Relaxed structures from a DFT study of interstitial C at the intrinsic stacking fault on (111) in Rh (Fm-3m)

They can include metastable forms and reference structures, such as a clean host or a free molecule. Learned potentials proposed many of the starting structures, and made any amorphous part.

A guest at one site (CRh132), relaxed in r2SCAN:
133
Lattice="8.0634 -4.6554 0 0 9.3109 0 0 0 24.1441" pbc="T T T"
Rh 4.033 -2.328 0.003
Rh 6.72 -2.327 0.005
Rh 0 0 0.006
Rh 2.688 -0.001 0.005
Rh 5.376 0 0.002
Rh 1.343 2.328 0.005
Rh 4.031 2.327 0.003
Rh 6.719 2.328 0.005
Rh 0 4.656 0.003
Rh 2.688 4.655 0.002
Rh 5.376 4.655 0.005
Rh 1.345 6.984 0.005
Rh 5.377 -3.104 2.192
Rh 1.344 -0.776 2.192
Rh 4.032 -0.776 2.191
Rh 6.72 -0.775 2.191
Rh 0 1.552 2.192
Rh 2.687 1.551 2.192
Rh 5.375 1.552 2.191
Rh 1.344 3.88 2.191
Rh 4.031 3.879 2.191
Rh 6.719 3.879 2.192
Rh 0 6.208 2.192
Rh 2.688 6.207 2.191
Rh 6.719 -3.879 4.38
Rh 2.687 -1.551 4.38
Rh 5.376 -1.552 4.379
Rh 1.345 0.776 4.38
Rh 4.032 0.776 4.379
Rh 6.72 0.776 4.379
Rh 0 3.103 4.38
Rh 2.688 3.104 4.379
Rh 5.376 3.104 4.38
Rh 1.344 5.431 4.379
Rh 4.032 5.431 4.379
Rh 0 7.759 4.38
Rh 4.032 -2.328 6.569
Rh 6.72 -2.328 6.571
Rh 0 0 6.571
Rh 2.687 0 6.571
Rh 5.376 0 6.57
Rh 1.344 2.327 6.571
Rh 4.032 2.328 6.569
Rh 6.72 2.328 6.571
Rh 0 4.655 6.569
Rh 2.688 4.655 6.57
Rh 5.376 4.656 6.571
Rh 1.344 6.984 6.571
Rh 5.375 -3.103 8.758
Rh 1.345 -0.776 8.759
Rh 4.035 -0.774 8.752
Rh 6.717 -0.774 8.752
Rh 5.376 1.548 8.752
Rh 0 1.553 8.759
Rh 2.689 1.552 8.758
Rh 1.347 3.882 8.752
Rh 4.029 3.881 8.752
Rh 6.719 3.879 8.759
Rh 0 6.206 8.758
Rh 2.688 6.204 8.752
Rh 6.714 -3.876 10.93
Rh 2.709 -1.564 10.921
Rh 5.38 -1.55 10.948
Rh 1.35 0.779 10.93
Rh 4.032 0.771 10.948
Rh 6.716 0.779 10.948
Rh 0 3.128 10.921
Rh 2.684 3.106 10.948
Rh 5.355 3.092 10.921
Rh 1.348 5.434 10.948
Rh 4.032 5.427 10.948
Rh 0 7.753 10.93
Rh 1.401 -0.809 13.122
Rh 0 1.617 13.122
Rh 6.663 3.847 13.122
Rh 5.346 -3.086 13.158
Rh 4.033 -0.771 13.168
Rh 6.715 -0.778 13.168
Rh 5.38 1.549 13.168
Rh 2.718 1.569 13.158
Rh 1.349 3.878 13.168
Rh 4.031 3.885 13.168
Rh 0 6.172 13.158
Rh 2.684 6.204 13.168
C 0 0 14.317
Rh 6.648 -3.838 15.444
Rh 2.723 -1.572 15.388
Rh 5.379 -1.54 15.371
Rh 1.416 0.817 15.444
Rh 4.041 0.767 15.371
Rh 6.708 0.773 15.371
Rh 0 3.144 15.388
Rh 2.685 3.116 15.371
Rh 5.341 3.083 15.388
Rh 1.356 5.428 15.371
Rh 4.023 5.422 15.371
Rh 0 7.677 15.444
Rh 4.039 -2.332 17.575
Rh 6.726 -2.318 17.585
Rh 0 0 17.624
Rh 2.694 -0.01 17.585
Rh 5.376 0 17.575
Rh 1.338 2.338 17.585
Rh 4.025 2.324 17.575
Rh 6.708 2.328 17.585
Rh 5.37 4.645 17.585
Rh 0 4.663 17.575
Rh 2.688 4.655 17.575
Rh 1.356 6.983 17.585
Rh 5.374 -3.103 19.773
Rh 1.348 -0.778 19.779
Rh 4.034 -0.775 19.769
Rh 6.718 -0.775 19.769
Rh 5.376 1.55 19.769
Rh 0 1.556 19.779
Rh 2.69 1.553 19.773
Rh 1.346 3.881 19.769
Rh 4.03 3.88 19.769
Rh 6.716 3.877 19.779
Rh 0 6.205 19.773
Rh 2.688 6.205 19.769
Rh 6.719 -3.879 21.962
Rh 2.69 -1.553 21.959
Rh 5.377 -1.552 21.96
Rh 1.344 0.776 21.962
Rh 4.031 0.775 21.96
Rh 6.719 0.777 21.96
Rh 0 3.106 21.959
Rh 2.687 3.104 21.96
Rh 5.374 3.103 21.959
Rh 1.345 5.432 21.96
Rh 4.033 5.43 21.96
Rh 0 7.759 21.962

A guest at one site (CRh132), relaxed in r2SCAN:
133
Lattice="8.0634 -4.6554 0 0 9.3109 0 0 0 24.1441" pbc="T T T"
Rh 4.032 -2.328 -0.001
Rh 6.72 -2.328 -0.001
Rh 0 0 -0.001
Rh 2.688 0 -0.001
Rh 5.376 0 -0.001
Rh 1.344 2.327 -0.001
Rh 4.032 2.327 -0.001
Rh 6.72 2.327 -0.001
Rh 0 4.655 -0.001
Rh 2.688 4.655 -0.001
Rh 5.376 4.655 -0.001
Rh 1.344 6.983 -0.001
Rh 5.376 -3.103 2.185
Rh 1.344 -0.777 2.185
Rh 4.031 -0.776 2.185
Rh 6.719 -0.776 2.185
Rh 0.001 1.552 2.186
Rh 2.687 1.552 2.186
Rh 5.375 1.553 2.185
Rh 1.344 3.879 2.186
Rh 4.032 3.88 2.185
Rh 6.721 3.879 2.185
Rh -0.001 6.206 2.185
Rh 2.689 6.206 2.185
Rh 6.72 -3.88 4.374
Rh 2.688 -1.553 4.371
Rh 5.375 -1.552 4.371
Rh 1.344 0.776 4.373
Rh 4.032 0.776 4.374
Rh 6.719 0.776 4.371
Rh 0 3.103 4.373
Rh 2.688 3.103 4.373
Rh 5.376 3.103 4.371
Rh 1.344 5.431 4.374
Rh 4.032 5.432 4.371
Rh 0 7.758 4.371
Rh 4.032 -2.328 6.565
Rh 6.718 -2.326 6.564
Rh 2.687 -0.002 6.564
Rh 5.37 0.003 6.555
Rh 8.062 0 6.564
Rh 1.344 2.327 6.562
Rh 4.033 2.329 6.564
Rh 6.72 2.327 6.565
Rh 2.69 4.656 6.564
Rh 5.382 4.659 6.555
Rh 1.344 6.976 6.555
Rh 0.001 9.309 6.564
Rh 8.056 -3.108 8.734
Rh 6.703 -0.766 8.724
Rh 2.696 1.547 8.734
Rh 1.344 3.888 8.734
Rh 4.049 3.889 8.724
Rh 1.344 8.515 8.724
Rh 5.376 -3.101 8.755
Rh 4.029 -0.778 8.755
Rh 5.376 1.555 8.755
Rh 8.061 1.55 8.755
Rh 6.722 3.878 8.755
Rh 2.691 6.205 8.755
Rh 8.002 -1.517 10.905
Rh 1.344 0.705 10.905
Rh 4.065 0.756 10.947
Rh 2.749 3.139 10.905
Rh 6.686 5.412 10.947
Rh 1.344 5.47 10.947
Rh 2.695 -1.55 10.954
Rh 5.374 -1.559 10.954
Rh 6.725 0.781 10.954
Rh 5.378 3.097 10.954
Rh 8.057 3.105 10.954
Rh 4.027 5.436 10.954
C 1.344 2.327 12.071
Rh 5.374 -3.097 13.188
Rh 8.002 -3.139 13.237
Rh 4.027 -0.781 13.188
Rh 6.686 -0.757 13.194
Rh 2.749 1.516 13.237
Rh 8.057 1.55 13.188
Rh 5.378 1.558 13.188
Rh 1.344 3.95 13.237
Rh 4.065 3.899 13.194
Rh 6.725 3.874 13.188
Rh 2.695 6.205 13.188
Rh 1.344 8.496 13.194
Rh 2.691 -1.55 15.386
Rh 5.376 -1.555 15.386
Rh 8.056 -1.548 15.408
Rh 1.344 0.767 15.408
Rh 4.049 0.766 15.417
Rh 6.722 0.777 15.386
Rh 2.696 3.108 15.408
Rh 5.376 3.1 15.386
Rh 8.061 3.105 15.386
Rh 4.029 5.433 15.386
Rh 6.703 5.421 15.417
Rh 1.344 5.45 15.417
Rh 4.032 -2.328 17.577
Rh 6.718 -2.329 17.578
Rh 2.69 -0.001 17.578
Rh 5.382 -0.004 17.587
Rh 1.344 2.327 17.58
Rh 4.033 2.326 17.578
Rh 6.72 2.327 17.577
Rh 0.001 4.657 17.578
Rh 2.687 4.657 17.578
Rh 5.37 4.652 17.587
Rh 8.062 4.655 17.578
Rh 1.344 6.99 17.587
Rh 5.375 -3.104 19.771
Rh 1.344 -0.776 19.768
Rh 4.032 -0.777 19.771
Rh 6.72 -0.776 19.768
Rh 0 1.552 19.768
Rh 2.688 1.552 19.768
Rh 5.376 1.552 19.771
Rh 1.344 3.879 19.768
Rh 4.032 3.879 19.768
Rh 6.719 3.879 19.771
Rh 0 6.208 19.771
Rh 2.688 6.208 19.771
Rh 6.719 -3.88 21.957
Rh 2.689 -1.551 21.956
Rh 5.376 -1.553 21.956
Rh 1.344 0.776 21.955
Rh 4.032 0.775 21.957
Rh 6.721 0.776 21.956
Rh 0.001 3.103 21.955
Rh 2.687 3.103 21.955
Rh 5.375 3.102 21.956
Rh 1.344 5.432 21.957
Rh 4.031 5.431 21.956
Rh -0.001 7.76 21.956

A guest at one site (CRh132), relaxed in r2SCAN:
133
Lattice="8.0634 -4.6554 0 0 9.3109 0 0 0 24.1441" pbc="T T T"
Rh 4.032 -2.327 0.007
Rh 6.72 -2.328 0.007
Rh 0 0 0.006
Rh 2.688 0 0.009
Rh 5.377 0 0.006
Rh 1.344 2.328 0.009
Rh 4.032 2.328 0.009
Rh 6.719 2.327 0.007
Rh 0.001 4.655 0.007
Rh 2.688 4.656 0.006
Rh 5.375 4.655 0.007
Rh 1.344 6.984 0.007
Rh 5.376 -3.103 2.195
Rh 1.343 -0.776 2.196
Rh 4.033 -0.776 2.196
Rh 6.721 -0.777 2.196
Rh 0 1.551 2.196
Rh 2.688 1.552 2.198
Rh 5.376 1.551 2.196
Rh 1.345 3.88 2.196
Rh 4.031 3.88 2.196
Rh 6.718 3.879 2.196
Rh 0 6.207 2.195
Rh 2.688 6.209 2.196
Rh 6.72 -3.88 4.385
Rh 2.688 -1.551 4.386
Rh 5.376 -1.552 4.385
Rh 1.344 0.776 4.385
Rh 4.032 0.776 4.385
Rh 6.72 0.776 4.385
Rh 0 3.104 4.386
Rh 2.688 3.104 4.385
Rh 5.376 3.104 4.386
Rh 1.344 5.432 4.385
Rh 4.032 5.432 4.385
Rh 0 7.759 4.385
Rh 4.032 -2.328 6.577
Rh 6.72 -2.328 6.577
Rh 0 0 6.577
Rh 2.688 -0.001 6.577
Rh 5.376 0 6.577
Rh 1.343 2.328 6.577
Rh 4.033 2.328 6.577
Rh 6.72 2.328 6.577
Rh 0 4.656 6.577
Rh 2.688 4.656 6.577
Rh 5.376 4.656 6.577
Rh 1.344 6.983 6.577
Rh 5.376 -3.103 8.766
Rh 1.344 -0.776 8.763
Rh 4.032 -0.776 8.763
Rh 6.718 -0.775 8.766
Rh 0 1.552 8.763
Rh 2.688 1.552 8.761
Rh 5.376 1.552 8.763
Rh 1.344 3.88 8.763
Rh 4.032 3.88 8.763
Rh 6.721 3.88 8.766
Rh 0 6.207 8.766
Rh 2.688 6.206 8.766
Rh 8.061 -1.55 10.946
Rh 1.341 0.774 10.944
Rh 4.035 0.774 10.944
Rh 2.688 3.107 10.944
Rh 5.378 3.105 10.946
Rh 2.688 7.757 10.946
Rh 6.719 -3.878 10.953
Rh 5.375 -1.553 10.953
Rh 6.721 0.777 10.953
Rh 1.343 5.432 10.953
Rh 4.034 5.432 10.953
Rh 0.001 7.758 10.953
Rh 8.058 -3.098 13.149
Rh 4.03 -0.783 13.149
Rh 2.688 1.552 13.11
Rh 5.381 1.558 13.149
Rh 1.336 3.881 13.149
Rh 4.04 3.881 13.149
Rh 1.347 8.527 13.149
Rh 5.376 -3.103 13.162
Rh 6.715 -0.773 13.162
Rh 6.725 3.883 13.162
Rh 0 6.207 13.162
Rh 2.688 6.202 13.162
Rh 8.028 -1.531 15.342
Rh 1.278 0.738 15.3
Rh 4.098 0.738 15.3
Rh 5.411 3.124 15.342
Rh 2.688 3.18 15.3
Rh 2.688 7.718 15.342
Rh 6.713 -3.87 15.363
Rh 5.371 -1.562 15.363
Rh 6.726 0.785 15.363
Rh 1.333 5.433 15.363
Rh 4.043 5.433 15.363
Rh 0.005 7.749 15.363
C 2.688 1.552 16.456
Rh 4.042 -2.329 17.558
Rh 6.713 -2.336 17.558
Rh 2.688 -0.076 17.619
Rh 5.411 -0.02 17.578
Rh 6.726 2.32 17.558
Rh 1.278 2.366 17.619
Rh 4.098 2.366 17.619
Rh 8.029 4.635 17.578
Rh 0.004 4.666 17.558
Rh 2.688 4.696 17.578
Rh 5.372 4.666 17.558
Rh 1.334 6.982 17.558
Rh 5.376 -3.103 19.768
Rh 8.06 -3.111 19.775
Rh 4.04 -0.775 19.775
Rh 6.725 -0.779 19.768
Rh 5.38 1.544 19.775
Rh 2.688 1.552 19.814
Rh 1.349 3.887 19.775
Rh 4.027 3.887 19.775
Rh 6.715 3.877 19.768
Rh 0 6.207 19.768
Rh 2.688 6.213 19.768
Rh 1.336 8.536 19.775
Rh 6.718 -3.879 21.96
Rh 5.376 -1.553 21.96
Rh 8.061 -1.55 21.962
Rh 1.341 0.774 21.968
Rh 4.035 0.774 21.968
Rh 6.721 0.777 21.96
Rh 2.688 3.108 21.968
Rh 5.378 3.105 21.962
Rh 1.343 5.433 21.96
Rh 4.033 5.433 21.96
Rh 0 7.758 21.96
Rh 2.688 7.757 21.962

A guest at one site (CRh132), relaxed in r2SCAN:
133
Lattice="8.0634 -4.6554 0 0 9.3109 0 0 0 24.1441" pbc="T T T"
Rh 5.383 0.009 0
Rh 8.053 0.002 0
Rh 6.724 2.318 0
Rh 2.699 4.657 0
Rh 5.369 4.665 0
Rh 4.028 6.973 0
C 1.344 0.776 1.101
Rh 4.066 -0.795 2.218
Rh 6.723 -0.765 2.2
Rh 5.383 1.544 2.2
Rh 8.053 1.55 2.2
Rh 1.344 3.919 2.218
Rh 4.028 3.89 2.2
Rh 6.686 3.86 2.218
Rh 2.699 6.206 2.2
Rh 5.369 6.199 2.2
Rh 7.998 -3.066 2.262
Rh 2.753 1.59 2.262
Rh 1.344 8.46 2.262
Rh 2.698 -1.551 4.415
Rh 5.382 -1.555 4.406
Rh 4.036 0.768 4.415
Rh 6.72 0.776 4.406
Rh 0.005 3.112 4.415
Rh 2.683 3.112 4.415
Rh 5.37 3.101 4.406
Rh 8.054 3.104 4.415
Rh 1.344 5.439 4.406
Rh 4.032 5.432 4.406
Rh 6.715 5.423 4.415
Rh 1.344 0.776 4.454
Rh 4.032 -2.329 6.602
Rh 6.718 -2.327 6.604
Rh 2.692 -0.002 6.61
Rh 5.378 0.001 6.602
Rh 8.062 0.002 6.602
Rh 1.344 2.332 6.61
Rh 4.033 2.329 6.604
Rh 6.719 2.326 6.602
Rh 2.689 4.657 6.602
Rh 5.374 4.656 6.602
Rh 8.06 4.654 6.61
Rh 1.344 6.982 6.604
Rh 5.376 -3.104 8.791
Rh 1.344 -0.776 8.793
Rh 4.033 -0.776 8.79
Rh 6.72 -0.775 8.791
Rh 0 1.553 8.793
Rh 2.689 1.553 8.793
Rh 5.376 1.552 8.791
Rh 1.344 3.881 8.79
Rh 4.031 3.88 8.791
Rh 6.719 3.88 8.79
Rh 0 6.208 8.791
Rh 2.689 6.208 8.791
Rh 6.72 -3.88 10.976
Rh 2.689 -1.551 10.976
Rh 5.377 -1.552 10.976
Rh 1.344 0.776 10.976
Rh 4.032 0.776 10.976
Rh 6.72 0.776 10.975
Rh 0.001 3.104 10.976
Rh 2.687 3.104 10.976
Rh 5.375 3.103 10.976
Rh 1.344 5.433 10.976
Rh 4.032 5.432 10.975
Rh 0 7.76 10.976
Rh 5.375 -3.103 13.18
Rh 1.344 -0.776 13.179
Rh 4.032 -0.775 13.18
Rh 6.72 -0.775 13.18
Rh 0 1.552 13.179
Rh 2.688 1.552 13.179
Rh 5.376 1.552 13.18
Rh 1.344 3.88 13.18
Rh 4.032 3.88 13.18
Rh 6.72 3.88 13.18
Rh 0 6.207 13.18
Rh 2.689 6.207 13.18
Rh 6.72 -3.879 15.363
Rh 2.688 -1.552 15.363
Rh 5.375 -1.551 15.364
Rh 1.344 0.776 15.362
Rh 4.032 0.777 15.363
Rh 6.72 0.776 15.365
Rh 0 3.104 15.363
Rh 2.688 3.104 15.363
Rh 5.377 3.105 15.364
Rh 1.344 5.431 15.364
Rh 4.032 5.432 15.365
Rh 0 7.759 15.363
Rh 0 0 17.549
Rh 2.688 0 17.549
Rh 1.344 2.328 17.549
Rh 4.031 -2.327 17.552
Rh 6.719 -2.327 17.551
Rh 5.375 0.002 17.552
Rh 4.033 2.329 17.551
Rh 6.721 2.328 17.552
Rh 0 4.655 17.552
Rh 2.689 4.655 17.552
Rh 5.377 4.657 17.552
Rh 1.344 6.983 17.551
Rh 5.374 -3.104 19.746
Rh 8.06 -3.101 19.737
Rh 4.034 -0.776 19.743
Rh 6.719 -0.774 19.746
Rh 2.692 1.554 19.737
Rh 5.377 1.552 19.746
Rh 8.063 1.551 19.746
Rh 1.344 3.882 19.743
Rh 4.032 3.882 19.746
Rh 6.718 3.879 19.743
Rh 2.689 6.206 19.746
Rh 1.344 8.531 19.737
Rh 6.716 -3.871 21.93
Rh 8.055 -1.552 21.93
Rh 5.37 -1.548 21.938
Rh 1.344 0.776 21.891
Rh 4.036 0.785 21.93
Rh 6.72 0.776 21.939
Rh 2.697 3.103 21.93
Rh 5.382 3.108 21.938
Rh 1.344 5.425 21.938
Rh 4.032 5.432 21.939
Rh 0.006 7.752 21.93
Rh 2.683 7.752 21.93
Rh 6.685 -2.307 24.126
Rh 2.754 -0.037 24.084
Rh 4.067 2.348 24.126
Rh 1.344 2.404 24.084
Rh 7.998 4.618 24.084
Rh 1.344 6.944 24.126
